Relaxed point defects in Ga3SiN3C (Pm)

Each is one defect in a periodic cell, named by the atoms that it adds and removes. Nearby atoms may have rearranged, and its site needn't be the most stable one. Unless it was free, the lattice is the bulk crystal's, which may come from another functional.

Ga in place of one N atom (C8Ga25N23Si8, charge -2), loosely relaxed in r2SCAN:
64
Lattice="-5.1357 6.2956 5.5149 5.1357 6.2956 -5.5149 -5.1346 6.2956 -5.5498" pbc="T T T"
Si -0.053 11.007 -8.361
N -0.648 12.59 -7.597
N -0.593 9.455 -7.5
Ga 2.523 9.481 -7.374
Ga -2.789 12.59 -7.392
Ga -2.63 9.408 -7.348
Ga -2.63 15.772 -7.348
Ga -5.038 6.294 -5.47
C -3.11 6.294 -5.515
C 1.983 6.294 -5.504
C -3.186 9.443 -5.536
Ga -5.104 9.479 -5.493
Ga 0.119 9.5 -5.513
C 2.049 9.48 -5.546
C -2.988 12.59 -5.478
Ga -5.104 15.7 -5.492
C -3.185 15.737 -5.536
Ga 0.058 6.294 -5.399
Ga -0.143 12.59 -5.446
Ga -4.966 12.59 -5.297
Ga -2.592 7.883 -4.599
Ga 2.56 7.889 -4.642
Ga -2.584 10.974 -4.593
Ga -2.584 14.206 -4.593
N -5.748 7.87 -4.493
N -0.578 7.975 -4.53
N -5.748 17.309 -4.493
N -0.615 10.975 -4.41
N -5.75 10.995 -4.335
N -5.75 14.185 -4.335
Si 0.074 4.536 -2.872
Si 0.074 8.052 -2.872
N 1.852 4.619 -2.813
N -3.48 4.669 -2.806
Si -5.189 7.877 -2.846
N -3.48 7.919 -2.806
N 1.852 7.968 -2.813
Si -5.114 11.004 -2.751
Si 0.037 11.064 -2.805
Si -5.114 14.176 -2.751
N -3.373 11.012 -2.74
N -3.373 14.168 -2.74
N -0.56 3.003 -2.025
N -5.729 9.429 -1.986
N -0.56 9.585 -2.025
N -5.7 12.59 -1.965
N -0.572 12.59 -2.017
Ga -2.613 9.404 -1.86
Ga -2.897 6.294 -1.807
Ga -0.692 6.294 -1.818
Ga -7.756 12.59 -1.834
Ga -2.649 12.59 -1.818
C -3.381 6.294 0.045
Ga -5.017 9.384 0.002
C -3.086 9.404 -0.031
Ga -2.596 4.779 0.89
Ga -2.596 7.81 0.891
Ga -7.728 11.001 0.916
Ga -2.575 10.995 0.873
N -5.714 10.909 0.985
N -5.75 7.909 1.105
Si -5.099 7.82 2.71
N -3.356 4.748 2.768
N -3.356 7.84 2.769

Ga in place of one N atom (C8Ga25N23Si8, charge -4), loosely relaxed in r2SCAN:
64
Lattice="-5.1357 6.2956 5.5149 5.1357 6.2956 -5.5149 -5.1346 6.2956 -5.5498" pbc="T T T"
Si 0.023 10.985 -8.341
N -0.569 9.457 -7.544
N -0.579 12.539 -7.532
Ga 2.532 9.441 -7.396
Ga -2.647 9.424 -7.348
Ga -2.616 12.534 -7.344
Ga -2.624 15.792 -7.347
C -3.333 9.474 -5.58
Ga -5.073 12.653 -5.573
Ga -5.074 15.672 -5.586
Ga 0.179 6.209 -5.456
Ga 5.021 6.25 -5.471
Ga 0.181 9.537 -5.457
C 2.155 9.486 -5.548
C -3.132 12.567 -5.517
C -3.133 15.764 -5.519
Ga -2.589 14.167 -4.662
Ga -2.863 7.87 -4.644
Ga 2.461 7.869 -4.563
Ga -2.586 10.975 -4.646
N -0.586 11.153 -4.464
N -5.784 7.869 -4.415
N -5.745 11.072 -4.41
N -5.751 14.165 -4.373
N -5.744 17.257 -4.41
Ga -0.684 7.875 -4.233
Si 0.005 4.577 -2.817
N -3.377 4.707 -2.789
N 1.773 4.678 -2.784
Si -5.174 7.87 -2.795
N -3.381 11.034 -2.79
Si -5.116 11.05 -2.824
Si 0.001 11.166 -2.814
Si -5.126 14.166 -2.783
N -3.379 14.165 -2.774
N -3.469 7.87 -2.689
N 1.939 7.864 -2.662
Si 0.146 7.848 -2.17
N -0.59 3.021 -2.122
N -0.59 12.728 -2.124
N -5.718 9.495 -2.017
N -5.705 12.579 -2.029
Ga -2.58 6.26 -1.857
Ga -2.58 9.483 -1.857
Ga -2.603 12.594 -1.881
N -0.659 5.783 -1.829
N -0.673 9.975 -1.821
Ga -7.784 12.611 -1.833
C -8.471 12.563 -0.065
Ga -0.112 3.192 0.046
Ga -5.052 6.324 -0.01
C -3.144 6.314 -0.036
Ga -5.053 9.419 -0.011
C -3.146 9.426 -0.036
C -2.981 12.549 -0.033
Ga -2.559 4.781 0.911
Ga -2.558 7.871 0.878
Ga -2.557 10.958 0.909
Ga -7.723 11.061 0.867
N -5.724 7.872 0.985
N -5.722 10.887 1.051
Si -5.104 7.873 2.619
N -3.365 4.767 2.731
N -3.353 7.87 2.718

Ga in place of one N atom (C8Ga25N23Si8, charge +1, atomic moments summing to 0.6 μB), loosely relaxed in r2SCAN:
64
Lattice="-5.1357 6.2956 5.5149 5.1357 6.2956 -5.5149 -5.1346 6.2956 -5.5498" pbc="T T T"
Si -0.014 10.895 -8.326
N -0.584 9.352 -7.538
N -0.698 12.236 -7.476
Ga 2.519 9.364 -7.375
Ga -2.654 12.553 -7.408
Ga -2.654 15.779 -7.409
Ga -2.638 9.407 -7.332
Ga -0.038 12.531 -5.559
C -3.132 12.595 -5.582
C -3.131 15.737 -5.582
C -3.159 6.319 -5.476
Ga 0.079 6.295 -5.488
C -3.158 9.42 -5.476
Ga 0.079 9.443 -5.487
C 2.006 9.463 -5.545
Ga -5.024 12.595 -5.493
Ga -5.023 15.737 -5.493
Ga -5.079 6.319 -5.356
Ga -5.078 9.42 -5.355
Ga -2.589 11.042 -4.659
Ga -2.561 14.166 -4.69
Ga -2.544 7.87 -4.554
Ga 2.506 7.869 -4.611
N -0.583 7.869 -4.455
N -5.748 11.082 -4.467
N -5.741 14.166 -4.487
N -5.748 17.249 -4.467
N -0.595 11.002 -4.446
N -5.799 7.87 -4.343
N -3.371 4.613 -2.826
Si 0.066 4.643 -2.841
N 1.793 4.633 -2.812
Si 0.006 7.869 -2.827
N 1.714 7.87 -2.783
Si -5.15 11.14 -2.811
N -3.371 11.126 -2.826
Si 0.066 11.096 -2.841
Si -5.117 14.165 -2.84
N -3.366 14.165 -2.834
Si -5.623 7.869 -2.553
N -0.565 3.114 -2.046
N -0.484 6.2 -2.015
N -0.484 9.539 -2.015
N -5.834 9.799 -1.961
N -0.566 12.625 -2.046
N -5.72 12.682 -2.022
Ga -2.382 5.916 -1.877
Ga -2.383 9.823 -1.877
Ga -2.617 12.67 -1.859
Ga -7.774 12.628 -1.817
Ga -3.584 7.869 -1.635
C -3.195 6.358 -0.164
C -3.195 9.38 -0.164
Ga -5.174 9.504 -0.043
C -3.13 12.571 -0.03
Ga -2.581 4.752 0.871
Ga -2.562 7.869 0.929
Ga -7.724 10.993 0.856
Ga -2.581 10.986 0.872
N -5.706 7.87 1.017
N -5.731 11.033 1.069
N -3.343 4.811 2.702
Si -5.11 7.869 2.662
N -3.354 7.87 2.725

Ga in place of one N atom (C8Ga25N23Si8, charge -3, atomic moments summing to 0.7 μB), loosely relaxed in r2SCAN:
64
Lattice="-5.1357 6.2956 5.5149 5.1357 6.2956 -5.5149 -5.1346 6.2956 -5.5498" pbc="T T T"
Si 0.019 11 -8.346
N -0.568 9.459 -7.538
N -0.582 12.541 -7.53
Ga -2.652 9.424 -7.358
Ga 2.536 9.439 -7.406
Ga -2.612 12.527 -7.337
Ga -2.623 15.794 -7.342
C -3.313 9.47 -5.58
Ga -5.068 15.676 -5.564
Ga 5.04 6.253 -5.472
Ga 0.194 9.517 -5.545
C 2.144 9.469 -5.548
Ga -5.066 12.65 -5.547
C -3.125 12.568 -5.509
C -3.125 15.763 -5.512
Ga -2.587 14.167 -4.653
Ga -2.866 7.871 -4.625
Ga -2.592 10.973 -4.639
Ga 2.485 7.868 -4.545
N -0.583 11.067 -4.478
N -5.773 7.869 -4.419
N -5.749 11.067 -4.42
N -5.757 14.166 -4.372
N -5.745 17.262 -4.42
Ga -0.698 7.877 -4.173
Si 0.01 4.603 -2.819
N -3.381 4.709 -2.787
N 1.773 4.684 -2.785
Si -5.178 7.87 -2.787
Si -5.122 11.036 -2.83
N -3.387 11.033 -2.789
Si 0.004 11.14 -2.814
Si -5.128 14.166 -2.787
N -3.384 14.166 -2.774
N -3.469 7.872 -2.683
N 1.937 7.86 -2.654
N -0.59 3.04 -2.13
Si 0.158 7.84 -2.138
N -0.592 12.709 -2.129
N -5.723 9.493 -2.017
N -5.707 12.578 -2.024
Ga -2.6 12.595 -1.892
N -0.652 5.826 -1.842
Ga -2.593 6.265 -1.85
Ga -2.595 9.483 -1.848
N -0.67 9.936 -1.832
Ga -7.791 12.611 -1.842
C -8.449 12.566 -0.064
Ga -0.095 3.188 0.045
Ga -5.061 6.308 -0.007
C -3.152 6.308 -0.028
Ga -5.065 9.435 -0.01
C -3.156 9.433 -0.027
Ga -4.941 12.526 -0.029
C -2.992 12.564 -0.035
Ga -2.568 4.773 0.914
Ga -2.569 7.871 0.88
Ga -2.563 10.966 0.911
Ga -7.728 11.062 0.875
N -5.723 7.872 0.99
N -5.717 10.974 1.035
Si -5.106 7.873 2.626
N -3.368 4.759 2.732
N -3.358 7.871 2.72

Ga in place of one C atom (C7Ga25N24Si8, charge -1), loosely relaxed in r2SCAN:
64
Lattice="-5.1357 6.2956 5.5149 5.1357 6.2956 -5.5149 -5.1346 6.2956 -5.5498" pbc="T T T"
Si 0.02 10.973 -8.193
N -0.579 9.368 -7.477
N -0.563 12.596 -7.446
Ga -2.624 9.357 -7.331
Ga 2.513 9.358 -7.294
Ga -2.61 12.6 -7.299
C 2.531 6.301 -5.488
Ga -5.051 9.314 -5.45
C -3.115 9.258 -5.486
Ga 0.041 9.335 -5.477
C 1.946 9.386 -5.518
Ga -5.096 12.604 -5.452
C -3.157 12.617 -5.489
Ga -5.081 15.893 -5.493
C -3.143 15.997 -5.516
Ga 4.542 6.287 -5.234
N -5.709 10.921 -4.567
N -0.621 10.94 -4.559
Ga -2.593 10.969 -4.645
N -5.712 14.299 -4.609
Ga -2.592 14.26 -4.649
Ga 2.513 7.933 -4.484
Ga -2.462 7.758 -4.421
N -0.524 7.828 -4.318
N -5.787 7.98 -4.237
N -5.814 17.19 -4.207
Si -5.133 14.186 -2.952
Si -0.003 11.038 -2.927
Si -5.13 11.059 -2.894
N -3.383 11.029 -2.815
N -3.386 14.189 -2.819
Si -5.105 7.915 -2.696
N -3.361 7.892 -2.651
Si 0.038 7.881 -2.706
N -3.374 4.697 -2.6
Si 0.045 4.683 -2.622
N 1.785 4.708 -2.617
N 1.779 7.889 -2.638
N -5.818 12.643 -2.615
N -0.661 12.596 -2.416
Ga -7.683 12.614 -2.244
N -5.724 9.51 -1.974
N -0.58 9.506 -1.998
N -0.568 3.065 -1.915
N -0.571 6.299 -1.899
Ga -2.621 12.6 -1.913
Ga -7.762 9.542 -1.846
Ga -2.629 9.527 -1.818
Ga -2.638 6.312 -1.738
Ga -8.653 12.444 -0.267
C -3.181 9.509 -0.026
Ga -5.089 9.575 0.015
Ga -4.944 12.44 -0.018
Ga -5.088 6.308 0.071
C -3.151 6.306 0.064
Ga -2.574 4.67 0.825
Ga -2.581 7.938 0.828
N -5.76 7.97 0.967
Ga -2.626 10.952 1.039
Ga -7.564 11.06 1.22
N -5.689 10.946 1.327
N -3.4 4.654 2.61
Si -5.143 7.861 2.608
N -3.401 7.956 2.631

Ga in place of one Si atom (C8Ga25N24Si7, charge -1), loosely relaxed in r2SCAN:
64
Lattice="-5.1357 6.2956 5.5149 5.1357 6.2956 -5.5149 -5.1346 6.2956 -5.5498" pbc="T T T"
Si 0.013 11.015 -8.332
N -0.589 9.444 -7.557
N -0.561 12.579 -7.525
Ga -2.653 9.445 -7.364
Ga -2.632 12.595 -7.36
Ga -2.63 15.733 -7.361
Ga 2.481 9.437 -7.348
Ga -5.082 6.295 -5.477
Ga 0.068 6.308 -5.463
C 1.997 6.294 -5.517
Ga -5.082 9.442 -5.478
C -3.166 9.45 -5.54
Ga 0.067 9.428 -5.463
C 1.997 9.443 -5.518
Ga -5.079 12.558 -5.498
C -3.147 12.587 -5.53
C -3.145 15.742 -5.53
Ga -5.076 15.77 -5.496
Ga -2.605 7.868 -4.642
N -0.656 7.868 -4.576
Ga 2.552 7.868 -4.592
Ga -2.596 11.013 -4.62
Ga -2.605 14.164 -4.626
N -5.737 14.164 -4.47
N -5.72 7.869 -4.446
N -5.749 11.005 -4.438
N -0.606 11.012 -4.419
N -5.749 17.322 -4.438
N -3.384 4.711 -2.771
Si -0.002 4.698 -2.772
Si -5.108 7.868 -2.81
N -3.357 7.868 -2.761
Ga 0.017 7.869 -2.777
N 1.929 7.868 -2.752
Si -5.123 11.018 -2.817
N -3.384 11.026 -2.772
Si -0.001 11.039 -2.773
Si -5.131 14.164 -2.835
N -3.389 14.164 -2.774
N 1.751 4.719 -2.749
N -0.59 3.112 -2.015
N -5.695 9.454 -2.01
N -5.727 12.589 -2.043
N -0.592 12.621 -2.013
N -0.636 6.132 -1.907
N -0.635 9.606 -1.905
Ga -2.648 6.268 -1.812
Ga -2.647 9.469 -1.814
Ga -7.79 12.587 -1.849
Ga -2.657 12.596 -1.833
C -3.163 6.295 0.013
C -3.162 9.443 0.012
C -8.303 12.582 -0.024
Ga -5.079 6.29 0.066
Ga -5.077 9.447 0.065
Ga -2.606 4.721 0.92
Ga -2.598 7.869 0.908
Ga -7.732 11.02 0.897
Ga -2.605 11.016 0.921
N -5.747 7.87 1.083
N -5.741 11.019 1.097
Si -5.125 7.866 2.714
N -3.384 4.722 2.765
N -3.379 7.868 2.762

Si in place of one N atom (C8Ga24N23Si9, charge +1), loosely relaxed in r2SCAN:
64
Lattice="-5.1357 6.2956 5.5149 5.1357 6.2956 -5.5149 -5.1346 6.2956 -5.5498" pbc="T T T"
Si -0.026 10.971 -8.314
N -0.593 9.41 -7.509
N -0.7 12.455 -7.527
Ga -2.695 12.523 -7.424
Ga -2.7 15.785 -7.369
Ga -2.629 9.434 -7.348
Ga 2.481 9.392 -7.319
C -3.179 9.5 -5.557
C -3.119 12.646 -5.581
C 2.002 9.444 -5.478
Ga -0.086 12.529 -5.454
Ga -5.026 12.581 -5.46
Ga -5.047 15.738 -5.483
C -3.137 15.778 -5.534
Ga -5.078 6.316 -5.376
Ga 0.064 6.301 -5.438
C -3.149 6.412 -5.357
Ga -5.087 9.45 -5.416
Ga 0.071 9.434 -5.425
Ga -2.634 11.08 -4.661
Ga 2.536 7.845 -4.571
Ga -2.594 14.203 -4.629
N -5.761 17.265 -4.457
N -0.572 7.863 -4.4
Ga -2.584 8.044 -4.436
N -0.633 10.99 -4.38
N -5.78 11.065 -4.446
N -5.746 14.163 -4.44
N -5.734 7.886 -4.33
N 1.8 4.616 -2.864
N -3.406 4.61 -2.769
Si 0.067 4.64 -2.812
Si 0.042 7.859 -2.778
Si -5.183 11.092 -2.799
Si 0.039 11.061 -2.765
N -3.445 11.195 -2.825
Si -5.126 14.172 -2.79
N -3.384 14.175 -2.782
N 1.774 7.871 -2.739
Si -5.267 7.898 -2.64
Ga -2.521 9.586 -2.299
N -0.587 3.119 -2.001
N -0.436 6.18 -1.973
N -0.495 9.486 -1.971
N -5.833 9.579 -1.999
N -5.751 12.642 -1.977
N -0.585 12.613 -1.976
Ga -2.391 6.009 -1.948
Ga -2.653 12.64 -1.827
Ga -7.795 12.652 -1.717
Si -3.447 7.752 -1.306
C -3.184 9.284 -0.261
C -3.244 6.323 -0.03
Ga -5.175 9.474 0.004
C -3.138 12.551 0.006
Ga -2.584 10.912 0.793
Ga -2.619 4.754 0.932
Ga -7.747 11.038 0.91
Ga -2.556 7.831 1.041
N -5.731 7.873 1.084
N -5.734 11.01 1.089
Si -5.134 7.865 2.728
N -3.364 4.815 2.801
N -3.379 7.874 2.784

Si in place of one N atom (C8Ga24N23Si9, charge +3), loosely relaxed in r2SCAN:
64
Lattice="-5.1357 6.2956 5.5149 5.1357 6.2956 -5.5149 -5.1346 6.2956 -5.5498" pbc="T T T"
Si -0.033 10.972 -8.342
N -0.581 9.412 -7.528
N -0.709 12.454 -7.547
Ga 2.499 9.396 -7.374
Ga -2.71 12.532 -7.426
Ga -2.708 15.798 -7.427
Ga -2.626 9.408 -7.321
C -3.112 12.593 -5.583
C -3.111 15.738 -5.585
C -3.169 6.316 -5.478
Ga 0.092 6.297 -5.479
C -3.168 9.423 -5.478
Ga 0.093 9.439 -5.48
C 2.022 9.471 -5.537
Ga -0.117 12.534 -5.513
Ga -5.017 12.592 -5.483
Ga -5.016 15.739 -5.483
Ga -5.096 6.304 -5.426
Ga -5.095 9.434 -5.427
Ga -2.605 11.033 -4.658
Ga -2.589 14.166 -4.658
Ga -2.518 7.869 -4.596
Ga 2.539 7.869 -4.616
N -5.759 11.071 -4.48
N -5.733 14.166 -4.467
N -5.76 17.259 -4.48
N -5.726 7.869 -4.35
N -0.555 7.869 -4.449
N -0.603 10.997 -4.44
N 1.79 4.62 -2.816
N -3.398 4.662 -2.821
Si 0.059 4.65 -2.829
Si 0.056 7.869 -2.827
N 1.78 7.87 -2.776
Si -5.167 11.063 -2.827
N -3.396 11.077 -2.821
Si 0.06 11.089 -2.83
Si -5.118 14.165 -2.812
N -3.371 14.164 -2.817
Si -5.373 7.869 -2.651
N -0.573 3.128 -2.018
Ga -2.395 6.027 -1.988
N -0.479 6.237 -2.012
N -0.475 9.502 -2.011
N -5.843 9.581 -2.031
Ga -2.392 9.709 -1.991
N -5.718 12.622 -2.014
N -0.574 12.61 -2.019
Ga -2.637 12.638 -1.857
Ga -7.762 12.625 -1.806
Si -3.572 7.87 -1.255
C -3.227 6.397 -0.188
C -3.225 9.343 -0.188
Ga -5.252 9.5 0.003
C -3.116 12.563 -0.02
Ga -2.588 4.771 0.857
Ga -7.742 11.002 0.858
Ga -2.589 10.967 0.859
Ga -2.526 7.87 1.023
N -5.719 7.869 1.054
N -5.74 11.037 1.077
N -3.344 4.823 2.696
Si -5.12 7.869 2.7
N -3.362 7.869 2.751

Si in place of one N atom (C8Ga24N23Si9, charge -1), relaxed in r2SCAN:
64
Lattice="-5.1357 6.2956 5.5149 5.1357 6.2956 -5.5149 -5.1346 6.2956 -5.5498" pbc="T T T"
Si -0.047 11.003 -8.356
N -0.637 12.59 -7.58
N -0.594 9.449 -7.508
Ga 2.509 9.464 -7.371
Ga -2.737 12.59 -7.382
Ga -2.632 9.409 -7.348
Ga -2.632 15.771 -7.348
Ga -5.042 6.294 -5.47
C -3.114 6.294 -5.517
C 1.983 6.294 -5.506
C -3.178 9.445 -5.535
Ga -5.094 9.463 -5.479
Ga 0.109 9.493 -5.51
C 2.039 9.473 -5.542
C -3.03 12.59 -5.487
Ga -5.094 15.716 -5.479
C -3.178 15.735 -5.535
Ga 0.062 6.294 -5.423
Ga -0.091 12.59 -5.437
Ga -4.975 12.59 -5.287
Ga -2.597 7.882 -4.606
Ga 2.557 7.884 -4.64
Ga -2.583 10.983 -4.598
Ga -2.583 14.197 -4.598
N -5.75 7.869 -4.483
N -0.582 7.955 -4.511
N -5.75 17.311 -4.484
N -5.747 10.998 -4.358
N -0.613 10.986 -4.415
N -5.747 14.182 -4.357
Si 0.081 4.523 -2.879
Si 0.081 8.066 -2.879
N 1.836 4.639 -2.801
N -3.467 4.676 -2.799
Si -5.183 7.881 -2.841
N -3.467 7.912 -2.799
N 1.836 7.949 -2.801
Si -5.116 11.007 -2.761
Si 0.032 11.061 -2.803
Si -5.116 14.173 -2.761
N -3.375 11.015 -2.748
N -3.375 14.165 -2.748
N -0.563 3.026 -2.028
N -5.73 9.435 -1.993
N -0.563 9.563 -2.028
N -5.705 12.59 -1.977
N -0.574 12.59 -2.012
Ga -2.627 9.42 -1.856
Ga -2.918 6.294 -1.816
Si -0.7 6.294 -1.826
Ga -7.761 12.59 -1.836
Ga -2.65 12.59 -1.82
C -3.332 6.294 0.043
Ga -5.027 9.391 0.005
C -3.097 9.411 -0.027
Ga -2.597 4.764 0.899
Ga -2.597 7.824 0.899
Ga -7.732 11.002 0.908
Ga -2.579 10.999 0.874
N -5.717 10.929 1.004
N -5.749 7.897 1.099
Si -5.103 7.823 2.711
N -3.36 4.743 2.767
N -3.36 7.845 2.768

Si in place of one N atom (C8Ga24N23Si9, charge -3), loosely relaxed in r2SCAN:
64
Lattice="-5.1357 6.2956 5.5149 5.1357 6.2956 -5.5149 -5.1346 6.2956 -5.5498" pbc="T T T"
Si 0.019 10.998 -8.346
N -0.568 9.465 -7.53
N -0.581 12.562 -7.538
Ga 2.523 9.442 -7.385
Ga -2.63 15.782 -7.352
Ga -2.648 9.429 -7.35
Ga -2.625 12.546 -7.349
C -3.292 9.472 -5.567
Ga -5.08 12.667 -5.572
Ga -5.081 15.662 -5.58
Ga 5.067 6.256 -5.467
C 2.118 9.483 -5.54
Ga 0.17 9.567 -5.481
C -3.139 12.576 -5.522
C -3.139 15.756 -5.524
Ga -2.594 14.167 -4.652
Ga -2.848 7.87 -4.627
Ga 2.476 7.869 -4.57
Ga -2.593 10.993 -4.641
N -0.59 11.135 -4.463
N -5.773 7.87 -4.432
N -5.744 11.065 -4.426
N -5.758 14.166 -4.365
N -5.744 17.266 -4.426
Si -0.659 7.871 -4.271
Si 0.004 4.588 -2.817
N -3.381 4.707 -2.786
N 1.77 4.682 -2.779
Si -5.163 7.871 -2.805
Si -5.118 11.038 -2.831
N -3.384 11.034 -2.786
Si 0.002 11.154 -2.814
Si -5.124 14.166 -2.78
N -3.38 14.166 -2.767
N -3.45 7.871 -2.7
N 1.901 7.866 -2.679
Si 0.121 7.856 -2.187
N -0.588 3.038 -2.081
N -0.588 12.708 -2.081
N -5.719 9.474 -2.024
N -5.705 12.571 -2.016
N -0.657 5.847 -1.878
N -0.665 9.905 -1.872
Ga -2.612 12.594 -1.871
Ga -2.599 6.256 -1.843
Ga -2.599 9.487 -1.843
Ga -7.784 12.607 -1.834
C -8.429 12.565 -0.052
Ga -0.068 3.188 0.049
Ga -5.06 6.33 0.006
C -3.151 6.314 -0.024
Ga -5.06 9.411 0.005
C -3.152 9.427 -0.025
Ga -4.966 12.47 0.032
C -3.018 12.552 -0.026
Ga -2.563 4.775 0.912
Ga -2.568 7.871 0.891
Ga -7.729 11.044 0.872
Ga -2.563 10.966 0.91
N -5.732 7.871 1.024
N -5.726 10.903 1.05
N -3.367 4.763 2.737
Si -5.108 7.872 2.655
N -3.358 7.871 2.733

Si in place of one N atom (C8Ga24N23Si9, charge +2, atomic moments summing to 0.6 μB), loosely relaxed in r2SCAN:
64
Lattice="-5.1357 6.2956 5.5149 5.1357 6.2956 -5.5149 -5.1346 6.2956 -5.5498" pbc="T T T"
Si -0.035 10.961 -8.34
N -0.592 9.407 -7.523
N -0.7 12.457 -7.543
Ga 2.493 9.39 -7.359
Ga -2.699 12.53 -7.426
Ga -2.697 15.8 -7.426
Ga -2.633 9.405 -7.311
C -3.123 12.6 -5.589
C -3.122 15.732 -5.589
C -3.163 6.322 -5.464
Ga 0.08 6.299 -5.467
C -3.163 9.418 -5.467
Ga 0.081 9.439 -5.468
C 2.012 9.468 -5.522
Ga -0.072 12.543 -5.509
Ga -5.029 12.59 -5.489
Ga -5.028 15.741 -5.488
Ga -5.088 6.3 -5.418
Ga -5.088 9.439 -5.419
Ga -2.612 11.047 -4.662
Ga -2.591 14.166 -4.657
Ga 2.537 7.869 -4.603
Ga -2.538 7.871 -4.515
N -5.766 11.069 -4.476
N -5.738 14.166 -4.463
N -5.766 17.261 -4.476
N -5.727 7.87 -4.356
N -0.56 7.869 -4.434
N -0.605 11.007 -4.433
N -3.413 4.598 -2.824
N 1.794 4.615 -2.814
Si 0.061 4.654 -2.819
Si 0.059 7.869 -2.815
N 1.784 7.87 -2.767
Si -5.17 11.074 -2.825
N -3.413 11.141 -2.825
Si 0.061 11.085 -2.819
Si -5.12 14.165 -2.812
N -3.376 14.164 -2.81
Si -5.333 7.869 -2.661
Ga -2.429 6.048 -2.096
Ga -2.428 9.689 -2.102
N -0.575 3.125 -2.013
N -0.468 6.227 -2.005
N -0.466 9.512 -2.004
N -5.834 9.578 -2.028
N -5.729 12.628 -2.009
N -0.576 12.612 -2.013
Ga -7.77 12.63 -1.794
Ga -2.644 12.643 -1.843
Si -3.493 7.868 -1.342
C -3.208 6.4 -0.188
C -3.206 9.336 -0.191
Ga -5.206 9.49 0.005
C -3.125 12.566 -0.006
Ga -2.594 4.789 0.842
Ga -2.593 10.949 0.84
Ga -7.748 10.989 0.855
Ga -2.54 7.869 1.013
N -5.721 7.869 1.057
N -5.74 11.026 1.082
N -3.342 4.829 2.702
Si -5.124 7.868 2.705
N -3.368 7.869 2.757

Si in place of one Ga atom (C8Ga23N24Si9, charge +1), loosely relaxed in r2SCAN:
64
Lattice="-5.1357 6.2956 5.5149 5.1357 6.2956 -5.5149 -5.1346 6.2956 -5.5498" pbc="T T T"
Si 0.016 11.022 -8.338
N -0.568 12.61 -7.555
N -0.591 9.45 -7.536
Ga -2.655 12.599 -7.378
Ga -2.654 15.733 -7.379
Ga -2.643 9.43 -7.348
Ga 2.475 9.439 -7.334
Ga -5.064 6.303 -5.476
Ga 0.041 6.283 -5.462
C 1.961 6.298 -5.501
C -3.099 6.388 -5.467
Ga -5.064 9.436 -5.477
C -3.099 9.352 -5.468
C 1.961 9.441 -5.503
Ga 0.041 9.457 -5.462
Ga -5.067 12.592 -5.477
C -3.139 12.574 -5.542
Ga -5.066 15.74 -5.477
C -3.137 15.757 -5.543
Si -2.591 7.871 -4.595
Ga 2.53 7.87 -4.608
Ga -2.59 11.009 -4.61
Ga -2.599 14.165 -4.623
N -5.748 7.87 -4.471
N -5.732 11.009 -4.462
N -5.736 14.166 -4.451
N -5.731 17.322 -4.461
N -0.762 7.87 -4.416
N -0.605 11.025 -4.419
Si -5.121 7.87 -2.851
N -3.32 7.871 -2.912
N -3.375 4.717 -2.773
Si 0.018 4.717 -2.79
Si -0.021 7.87 -2.786
N 1.721 7.87 -2.772
Si -5.12 11.014 -2.825
N -3.376 11.023 -2.773
Si 0.018 11.024 -2.789
Si -5.121 14.166 -2.819
N -3.378 14.165 -2.769
N 1.765 4.701 -2.733
N -0.575 3.15 -1.974
N -0.589 6.294 -2.006
N -5.702 9.426 -2.04
N -0.586 9.446 -2.005
N -5.728 12.586 -2.022
N -0.576 12.59 -1.974
Ga -2.641 6.281 -1.841
Ga -2.639 9.46 -1.842
Ga -7.78 12.604 -1.831
Ga -2.661 12.595 -1.818
C -3.148 6.305 -0.017
C -3.147 9.436 -0.018
Ga -5.072 6.304 0.063
Ga -5.071 9.436 0.063
Ga -2.602 4.726 0.907
Ga -2.595 7.871 0.913
Ga -7.726 11.026 0.905
Ga -2.601 11.013 0.909
N -5.742 7.871 1.101
N -5.741 11.01 1.095
Si -5.121 7.87 2.729
N -3.371 4.744 2.781
N -3.376 7.869 2.775
